Relaxed structures: Im-3m Fe(110) on Cmcm ZrGe2(001)

10 cells of Fe(110) on 2 of ZrGe2(001), with [1-15] along [100]; the film is strained by +3.6% and −3.4% in the plane and −0.1% along its normal. The learned potential PET-MAD placed the film on the substrate, for up to three pairs of terminations. DFT then relaxed up to 6 Å on each side of the interface, with the rest of the substrate held and the rest of the film rigid, and the same atoms of each slab alone.

The interface (60 Fe, 28 Ge and 14 Zr atoms), relaxed in r2SCAN+rVV10:
102
Lattice="-7.62 0 0 1.905 -7.5654 0 0 0 38.4" pbc="T T F"
Ge -5.709 -0.529 7.263
Ge -1.899 -0.529 7.263
Ge -3.803 -3.833 7.416
Ge 0.007 -3.833 7.416
Zr -5.714 -6.014 7.539
Zr -1.904 -6.014 7.539
Ge -5.71 -3.766 9.188
Ge -1.9 -3.766 9.188
Zr -3.808 -1.569 9.213
Zr 0.002 -1.569 9.213
Ge -3.81 -6.707 9.358
Ge 0 -6.707 9.358
Zr -5.715 -5.934 11.217
Zr -1.905 -5.934 11.217
Ge -3.807 -3.763 11.167
Ge 0.003 -3.763 11.167
Ge -5.714 -0.905 11.172
Ge -1.904 -0.905 11.172
Ge -3.81 -6.692 13.056
Ge 0 -6.692 13.056
Ge -5.715 -3.778 13.056
Ge -1.905 -3.778 13.056
Zr -3.81 -1.599 13.056
Zr 0 -1.599 13.056
Zr -5.745 -5.983 14.927
Zr -1.896 -5.968 14.919
Ge -5.668 -0.894 14.934
Ge -3.814 -3.776 14.994
Ge -0.025 -3.793 14.968
Ge -1.922 -0.896 14.955
Zr 0.059 -1.574 16.747
Ge -0.054 -6.884 16.849
Ge -3.809 -6.711 16.754
Ge -5.754 -3.789 16.891
Ge -1.902 -3.723 16.895
Zr -3.827 -1.613 16.915
Zr -5.706 -6.129 18.557
Zr -1.935 -5.912 18.566
Ge -4.036 -3.866 18.895
Ge 0.056 -3.922 18.875
Ge -5.487 -0.607 18.963
Ge -0.843 -1.18 19.229
Fe -3.917 -5.882 20.819
Fe -4.833 -2.151 20.85
Fe -2.05 -7.385 20.947
Fe 0.735 -6.709 20.936
Fe -5.875 -4.391 20.884
Fe -0.999 -5.103 20.966
Fe -2.881 -3.637 20.98
Fe -0.123 -2.819 21.009
Fe -6.801 -0.562 21.002
Fe -2.159 -1.366 21.108
Fe -5.366 -6.247 22.93
Fe -2.531 -5.513 22.933
Fe -4.427 -4.001 22.932
Fe -0.621 -7.007 22.979
Fe 0.349 -4.747 22.961
Fe -1.576 -3.238 23.003
Fe -6.31 -2.478 22.965
Fe -3.5 -1.732 23.002
Fe -0.599 -0.958 22.997
Fe -5.378 -0.207 22.956
Fe -2.053 -7.393 24.975
Fe 0.817 -6.633 24.966
Fe -3.95 -5.879 24.955
Fe -1.095 -5.126 24.965
Fe -5.849 -4.37 24.959
Fe -3.009 -3.62 24.97
Fe -0.133 -2.851 24.981
Fe -4.91 -2.102 24.978
Fe -2.048 -1.34 24.983
Fe -6.801 -0.576 24.971
Fe -0.618 -7.015 26.979
Fe -5.381 -6.259 26.979
Fe -2.523 -5.502 26.979
Fe 0.334 -4.746 26.979
Fe -4.428 -3.989 26.979
Fe -1.571 -3.232 26.979
Fe -6.333 -2.476 26.979
Fe -3.476 -1.719 26.979
Fe -0.618 -0.963 26.979
Fe -5.381 -0.206 26.979
Fe -2.047 -7.394 28.996
Fe 0.811 -6.637 28.996
Fe -3.952 -5.88 28.996
Fe -1.094 -5.124 28.996
Fe -5.857 -4.367 28.996
Fe -2.999 -3.611 28.996
Fe -0.142 -2.854 28.996
Fe -4.904 -2.098 28.996
Fe -2.047 -1.341 28.996
Fe -6.809 -0.585 28.996
Fe -0.618 -7.015 31.013
Fe -5.381 -6.259 31.013
Fe -2.523 -5.502 31.013
Fe 0.334 -4.746 31.013
Fe -4.428 -3.989 31.013
Fe -1.571 -3.232 31.013
Fe -6.333 -2.476 31.013
Fe -3.476 -1.719 31.013
Fe -0.618 -0.963 31.013
Fe -5.381 -0.206 31.013

The slab of Cmcm ZrGe2(001) alone (28 Ge and 14 Zr atoms), relaxed in r2SCAN+rVV10:
42
Lattice="-7.62 0 0 1.905 -7.5654 0 0 0 25.6" pbc="T T F"
Ge -5.709 -0.529 7.004
Ge -1.899 -0.529 7.004
Ge -3.803 -3.833 7.157
Ge 0.007 -3.833 7.157
Zr -5.714 -6.014 7.28
Zr -1.904 -6.014 7.28
Ge -5.71 -3.766 8.928
Ge -1.9 -3.766 8.928
Zr -3.808 -1.569 8.953
Zr 0.002 -1.569 8.953
Ge -3.81 -6.707 9.099
Ge 0 -6.707 9.099
Ge -3.807 -3.763 10.908
Ge 0.003 -3.763 10.908
Ge -5.714 -0.905 10.913
Ge -1.904 -0.905 10.913
Zr -5.715 -5.934 10.958
Zr -1.905 -5.934 10.958
Ge -3.81 -6.692 12.796
Ge 0 -6.692 12.796
Ge -5.715 -3.778 12.796
Ge -1.905 -3.778 12.796
Zr -3.81 -1.599 12.796
Zr 0 -1.599 12.796
Zr -5.719 -5.957 14.647
Zr -1.909 -5.957 14.647
Ge -3.811 -3.759 14.697
Ge -0.001 -3.759 14.697
Ge -5.717 -0.88 14.707
Ge -1.907 -0.88 14.707
Ge -3.82 -6.667 16.497
Ge -0.01 -6.667 16.497
Zr -3.81 -1.559 16.644
Zr 0 -1.559 16.644
Ge -5.719 -3.762 16.692
Ge -1.909 -3.762 16.692
Zr -5.735 -6.045 18.314
Zr -1.925 -6.045 18.314
Ge -3.805 -3.825 18.447
Ge 0.005 -3.825 18.447
Ge -5.736 -0.531 18.549
Ge -1.926 -0.531 18.549

The strained slab of Im-3m Fe(110) alone (60 Fe atoms), relaxed in r2SCAN+rVV10:
60
Lattice="-7.62 0 0 1.905 -7.5654 0 0 0 24" pbc="T T F"
Fe -2.074 -7.402 6.981
Fe 0.784 -6.646 6.981
Fe -3.979 -5.889 6.981
Fe -1.121 -5.133 6.981
Fe -5.884 -4.376 6.981
Fe -3.026 -3.619 6.981
Fe -0.169 -2.863 6.981
Fe -4.931 -2.107 6.981
Fe -2.074 -1.35 6.981
Fe -6.836 -0.593 6.981
Fe -0.645 -7.024 8.971
Fe -5.407 -6.268 8.971
Fe -2.55 -5.511 8.971
Fe 0.308 -4.755 8.971
Fe -4.455 -3.998 8.971
Fe -1.597 -3.241 8.971
Fe -6.36 -2.485 8.971
Fe -3.502 -1.728 8.971
Fe -0.645 -0.972 8.971
Fe -5.407 -0.215 8.971
Fe -2.074 -7.402 10.992
Fe 0.784 -6.646 10.992
Fe -3.979 -5.889 10.992
Fe -1.121 -5.133 10.992
Fe -5.884 -4.376 10.992
Fe -3.026 -3.619 10.992
Fe -0.169 -2.863 10.992
Fe -4.931 -2.107 10.992
Fe -2.074 -1.35 10.992
Fe -6.836 -0.593 10.992
Fe -0.645 -7.024 13.009
Fe -5.408 -6.267 13.009
Fe -2.55 -5.511 13.009
Fe 0.307 -4.754 13.009
Fe -4.455 -3.998 13.009
Fe -1.598 -3.241 13.009
Fe -6.36 -2.485 13.009
Fe -3.503 -1.728 13.009
Fe -0.645 -0.972 13.009
Fe -5.408 -0.215 13.009
Fe -2.074 -7.402 15.026
Fe 0.784 -6.646 15.026
Fe -3.979 -5.889 15.026
Fe -1.121 -5.133 15.026
Fe -5.884 -4.376 15.026
Fe -3.026 -3.619 15.026
Fe -0.169 -2.863 15.026
Fe -4.931 -2.107 15.026
Fe -2.074 -1.35 15.026
Fe -6.836 -0.593 15.026
Fe -0.645 -7.024 17.043
Fe -5.408 -6.267 17.043
Fe -2.55 -5.511 17.043
Fe 0.307 -4.754 17.043
Fe -4.455 -3.998 17.043
Fe -1.598 -3.241 17.043
Fe -6.36 -2.485 17.043
Fe -3.503 -1.728 17.043
Fe -0.645 -0.972 17.043
Fe -5.408 -0.215 17.043
